Crystal record: Mo3InO9 (P6mm)

Mo3InO9 was built from W3InO9 (P6mm; itself a constructed crystal) by replacing W by Mo.

Structure relaxed by r2SCAN in the program VASP. Also run on that structure: rVV10+SOC (VASP). Relaxed separately: PBEsol (VASP) and the machine-learned potential PET-OMat-S.

Computing times, on virtual CPUs of a shared Intel Xeon server
Method | k-points | One run
r2SCAN (VASP) | 5×5×8 | not given
r2SCAN (GPAW) | 5×5×8 | 6.4 min on 8 CPUs
PBEsol (VASP) | 5×5×8 | not given
rVV10+SOC (VASP) | 5×5×8 | not given
MVS (VASP) | 5×5×8 | not given
PET-OMat-S | n/a | under 1 s on 1 CPU
One run is the wall time to compute the 13-atom cell from scratch, at fixed geometry with those k-points, plus any analysis of its bands, orbitals and charges, which differs between methods.

A machine-learned potential finds that this structure, once disturbed, distorts and gains at least 17 meV per atom. r2SCAN tends to overstate a metal's moments. r2SCAN often misses the gap of magnetic compounds like this one. The density of states is a broadened average over interpolated bands, and can be 20% or more from the value at the Fermi level itself. The spins were started parallel, and another order may lie lower.

Formation energy (eV/atom): r2SCAN gives −2.001, PBEsol gives −1.900
Spin moment per atom (μB): r2SCAN gives 0.08, PBEsol gives 0.05, rVV10+SOC gives 0.08
Volume per atom (Å³): r2SCAN gives 14.31, PBEsol gives 14.05, PET-OMat-S gives 14.84
Density of states within 0.4 eV of E_F (states/eV per atom): r2SCAN gives 0.20, PBEsol gives 0.33, rVV10+SOC gives 0.28

It has no band gap in r2SCAN, and the states at the Fermi level are mainly Mo d. The hybrid HSE06 in the program VASP has no result, as it failed a test of convergence.

At 0 K, PET-OMat-S finds it unstable, with imaginary vibration at the zone centre (down to 903i cm⁻¹).

The crystal is hexagonal, P6mm (No. 183), with a = 7.281 Å, c = 4.051 Å. Its sites are O 3c (0, 1/2, 0.304), 6e (0.2084, 0.4168, 0.811); In 1a (0, 0, 0.970); Mo 3c (0, 1/2, 0.727).